Relaxed crystal structures

Al2VTe4 (R-3m), relaxed in r2SCAN+rVV10:
{"group": "R-3m", "cell": {"a": 4.171, "c": 41.607}, "sites": [["V", "3a", 0, 0, 0], ["Al", "6c", 0, 0, 0.4289], ["Te", "6c", 0, 0, 0.2091], ["Te", "6c", 0, 0, 0.3679]]}

NiAl2Te4 (R-3m), relaxed in r2SCAN+rVV10:
{"group": "R-3m", "cell": {"a": 4.081, "c": 41.544}, "sites": [["Ni", "3a", 0, 0, 0], ["Al", "6c", 0, 0, 0.4272], ["Te", "6c", 0, 0, 0.2095], ["Te", "6c", 0, 0, 0.3656]]}

FeAl2Te4 (R-3m), relaxed in r2SCAN+rVV10:
{"group": "R-3m", "cell": {"a": 4.146, "c": 41.653}, "sites": [["Fe", "3a", 0, 0, 0], ["Al", "6c", 0, 0, 0.4285], ["Te", "6c", 0, 0, 0.209], ["Te", "6c", 0, 0, 0.3676]]}

Al2VTe4 (Cmmm), relaxed in r2SCAN+rVV10:
{"group": "Cmmm", "cell": {"a": 12.263, "b": 7.932, "c": 4.127}, "sites": [["V", "2c", 0.5, 0, 0.5], ["Al", "4g", 0.146, 0, 0], ["Te", "4h", 0.2718, 0, 0.5], ["Te", "4i", 0, 0.2493, 0]]}
